Relaxed structures: Pm-3m HoMg(100) on C2/m TaTe2(20-1)

5 cells of HoMg(100) on 2 of TaTe2(20-1), with [010] along [010]; the film is strained by +2.8% and −2.5% in the plane and −0.1% along its normal. The learned potential PET-MAD placed the film on the substrate, for up to three pairs of terminations. DFT then relaxed up to 6 Å on each side of the interface, with the rest of the substrate held and the rest of the film rigid, and the same atoms of each slab alone.

The interface (20 Ho, 20 Mg, 12 Ta and 24 Te atoms), relaxed in r2SCAN+rVV10:
76
Lattice="3.6709 0 0 0 19.3522 0 0 0 40.32" pbc="T T F"
Te 3.664 8.559 6.932
Te 1.828 18.235 6.932
Te 1.827 5.48 6.973
Te 3.663 15.156 6.973
Te 3.661 2.148 7.432
Te 1.825 11.825 7.432
Ta 1.831 9.24 8.846
Ta 3.666 18.916 8.846
Ta 3.662 6.461 8.899
Ta 1.826 16.137 8.899
Ta 1.827 3.697 8.961
Ta 3.663 13.373 8.961
Te 1.825 1.117 10.34
Te 3.66 10.793 10.34
Te 1.83 7.434 10.816
Te 3.665 17.11 10.816
Te 3.664 4.381 10.874
Te 1.829 14.057 10.874
Te 0.003 1.956 13.63
Te 1.838 11.74 13.665
Te 0.003 8.297 13.764
Te 1.836 18.259 13.816
Te 1.839 5.372 14.504
Te 0 14.798 14.622
Ta 1.839 9.609 15.357
Ta 1.839 2.564 15.531
Ta 0.002 11.963 15.736
Ta 1.834 16.526 15.786
Ta 0.001 19.242 15.752
Ta 0.005 6.879 16.155
Te 0.004 4.069 17.028
Te 0.004 9.688 17.422
Te 1.839 13.287 17.536
Te 1.838 0.977 17.687
Te 3.667 17.193 17.776
Te 1.846 6.581 18.569
Ho 1.825 15.601 19.512
Ho 0.008 12.027 19.667
Ho 0.009 0.091 19.935
Ho 0.016 4.328 19.991
Ho 0.013 8.431 20.136
Mg 1.853 2.233 21.763
Mg 1.853 6.299 21.908
Mg 1.851 10.328 21.857
Mg 1.86 13.723 21.947
Mg 1.854 17.742 21.91
Ho 0.019 4.237 23.635
Ho 0.021 15.813 23.647
Ho 0.021 0.419 23.704
Ho 0.018 8.229 23.69
Ho 0.022 11.989 23.863
Mg 1.856 2.34 25.542
Mg 1.856 6.211 25.542
Mg 1.856 10.081 25.542
Mg 1.856 13.952 25.542
Mg 1.856 17.822 25.542
Ho 0.021 0.405 27.421
Ho 0.021 4.276 27.421
Ho 0.021 8.146 27.421
Ho 0.021 12.017 27.421
Ho 0.021 15.887 27.421
Mg 1.858 2.34 29.308
Mg 1.858 6.21 29.308
Mg 1.858 10.081 29.308
Mg 1.858 13.951 29.308
Mg 1.858 17.822 29.308
Ho 0.019 0.405 31.23
Ho 0.019 4.275 31.23
Ho 0.019 8.145 31.23
Ho 0.019 12.016 31.23
Ho 0.019 15.886 31.23
Mg 1.856 2.34 33.198
Mg 1.856 6.21 33.198
Mg 1.856 10.081 33.198
Mg 1.856 13.951 33.198
Mg 1.856 17.821 33.198

The slab of C2/m TaTe2(20-1) alone (12 Ta and 24 Te atoms), relaxed in r2SCAN+rVV10:
36
Lattice="3.6709 0 0 0 19.3522 0 0 0 24" pbc="T T F"
Te 1.827 5.48 6.693
Te 3.664 8.559 6.652
Te 3.663 15.156 6.693
Te 1.828 18.235 6.652
Te 3.661 2.148 7.152
Te 1.825 11.825 7.152
Ta 3.662 6.461 8.62
Ta 1.831 9.24 8.566
Ta 1.826 16.137 8.62
Ta 3.666 18.916 8.566
Ta 1.827 3.697 8.681
Ta 3.663 13.373 8.681
Te 1.825 1.117 10.06
Te 3.66 10.793 10.06
Te 1.83 7.434 10.537
Te 3.665 17.11 10.537
Te 3.664 4.381 10.594
Te 1.829 14.057 10.594
Te 3.669 2 13.4
Te 3.67 8.617 13.446
Te 1.835 11.673 13.399
Te 1.833 18.297 13.449
Te 1.834 5.311 13.9
Te 3.669 14.99 13.901
Ta 1.833 2.76 15.291
Ta 1.834 9.588 15.349
Ta 3.67 12.436 15.289
Ta 3.669 6.806 15.419
Ta 1.833 16.483 15.421
Ta 3.669 19.27 15.352
Te 3.669 4.254 16.854
Te 1.835 13.928 16.854
Te 1.833 0.958 17.269
Te 1.834 7.539 17.345
Te 3.67 10.631 17.266
Te 3.669 17.219 17.347

The strained slab of Pm-3m HoMg(100) alone (20 Ho and 20 Mg atoms), relaxed in r2SCAN+rVV10:
40
Lattice="3.6709 0 0 0 19.3522 0 0 0 26.88" pbc="T T F"
Ho 0.045 0.509 6.932
Ho 0.045 4.379 6.932
Ho 0.045 8.25 6.932
Ho 0.045 12.12 6.932
Ho 0.045 15.991 6.932
Mg 1.88 2.444 8.717
Mg 1.88 6.314 8.717
Mg 1.88 10.185 8.717
Mg 1.88 14.055 8.717
Mg 1.88 17.926 8.717
Ho 0.045 0.509 10.577
Ho 0.045 4.379 10.577
Ho 0.045 8.25 10.577
Ho 0.045 12.12 10.577
Ho 0.045 15.99 10.577
Mg 1.88 2.444 12.451
Mg 1.88 6.314 12.451
Mg 1.88 10.184 12.451
Mg 1.88 14.055 12.451
Mg 1.88 17.925 12.451
Ho 0.045 0.508 14.33
Ho 0.045 4.379 14.33
Ho 0.045 8.249 14.33
Ho 0.045 12.12 14.33
Ho 0.045 15.99 14.33
Mg 1.882 2.443 16.217
Mg 1.882 6.314 16.217
Mg 1.882 10.184 16.217
Mg 1.882 14.054 16.217
Mg 1.882 17.925 16.217
Ho 0.043 0.508 18.139
Ho 0.043 4.378 18.139
Ho 0.043 8.249 18.139
Ho 0.043 12.119 18.139
Ho 0.043 15.989 18.139
Mg 1.88 2.443 20.107
Mg 1.88 6.313 20.107
Mg 1.88 10.184 20.107
Mg 1.88 14.054 20.107
Mg 1.88 17.925 20.107

The interface (20 Ho, 20 Mg, 12 Ta and 24 Te atoms), relaxed in r2SCAN+rVV10:
76
Lattice="3.6709 0 0 0 19.3522 0 0 0 40.32" pbc="T T F"
Te 3.664 8.559 7.128
Te 1.828 18.235 7.128
Te 1.827 5.48 7.17
Te 3.663 15.156 7.17
Te 3.661 2.148 7.629
Te 1.825 11.825 7.629
Ta 1.831 9.24 9.042
Ta 3.666 18.916 9.042
Ta 3.662 6.461 9.096
Ta 1.826 16.137 9.096
Ta 1.827 3.697 9.157
Ta 3.663 13.373 9.157
Te 1.825 1.117 10.537
Te 3.66 10.793 10.537
Te 1.83 7.434 11.013
Te 3.665 17.11 11.013
Te 3.664 4.381 11.07
Te 1.829 14.057 11.07
Te 3.666 1.958 13.672
Te 1.831 18.218 13.87
Te 3.667 8.771 14.035
Te 1.831 11.7 14.029
Te 1.831 5.449 14.343
Te 3.667 14.98 14.527
Ta 1.831 2.745 15.506
Ta 3.667 19.216 15.732
Ta 3.666 6.95 15.944
Ta 3.667 12.317 15.927
Ta 1.831 16.597 16.002
Ta 1.831 9.554 16.075
Te 3.666 4.276 17.065
Te 1.831 13.957 17.313
Te 1.831 1.043 17.519
Te 1.831 7.269 18
Te 3.667 17.421 17.956
Te 3.667 10.642 18.089
Mg 1.832 4.181 19.414
Mg 1.832 15.838 19.601
Mg 1.832 9.238 19.943
Mg 1.832 12.75 19.892
Mg 1.833 1.061 20.297
Ho 3.669 6.709 21.422
Ho 3.668 18.004 21.517
Ho 3.668 10.94 21.821
Ho 3.668 3.143 21.928
Ho 3.668 14.561 22.033
Mg 1.833 0.864 23.445
Mg 1.833 8.711 23.427
Mg 1.833 5.089 23.642
Mg 1.833 16.564 23.738
Mg 1.833 12.648 23.777
Ho 3.668 2.985 25.464
Ho 3.668 6.855 25.464
Ho 3.668 10.726 25.464
Ho 3.668 14.596 25.464
Ho 3.668 18.466 25.464
Mg 1.833 1.049 27.343
Mg 1.833 4.92 27.343
Mg 1.833 8.79 27.343
Mg 1.833 12.661 27.343
Mg 1.833 16.531 27.343
Ho 3.662 2.986 29.258
Ho 3.662 6.857 29.258
Ho 3.662 10.727 29.258
Ho 3.662 14.598 29.258
Ho 3.662 18.468 29.258
Mg 1.832 1.052 31.168
Mg 1.832 4.923 31.168
Mg 1.832 8.793 31.168
Mg 1.832 12.664 31.168
Mg 1.832 16.534 31.168
Ho 3.665 2.987 33.019
Ho 3.665 6.857 33.019
Ho 3.665 10.727 33.019
Ho 3.665 14.598 33.019
Ho 3.665 18.468 33.019

The strained slab of Pm-3m HoMg(100) alone (20 Ho and 20 Mg atoms), relaxed in r2SCAN+rVV10:
40
Lattice="3.6709 0 0 0 19.3522 0 0 0 26.88" pbc="T T F"
Mg 1.833 1.12 6.818
Mg 1.833 5.002 6.822
Mg 1.833 8.861 6.821
Mg 1.832 12.736 6.818
Mg 1.833 16.61 6.823
Ho 3.669 3.058 8.802
Ho 3.669 6.932 8.807
Ho 3.668 10.801 8.802
Ho 3.668 14.669 8.802
Ho 3.668 18.545 8.806
Mg 1.833 1.127 10.689
Mg 1.833 4.993 10.687
Mg 1.833 8.868 10.688
Mg 1.833 12.736 10.688
Mg 1.833 16.606 10.686
Ho 3.668 3.06 12.554
Ho 3.668 6.931 12.554
Ho 3.668 10.801 12.554
Ho 3.668 14.671 12.554
Ho 3.668 18.542 12.554
Mg 1.833 1.125 14.433
Mg 1.833 4.995 14.433
Mg 1.833 8.866 14.433
Mg 1.833 12.736 14.433
Mg 1.833 16.607 14.433
Ho 3.662 3.062 16.348
Ho 3.662 6.932 16.348
Ho 3.662 10.803 16.348
Ho 3.662 14.673 16.348
Ho 3.662 18.544 16.348
Mg 1.832 1.128 18.258
Mg 1.832 4.998 18.258
Mg 1.832 8.869 18.258
Mg 1.832 12.739 18.258
Mg 1.832 16.61 18.258
Ho 3.665 3.062 20.11
Ho 3.665 6.933 20.11
Ho 3.665 10.803 20.11
Ho 3.665 14.673 20.11
Ho 3.665 18.544 20.11
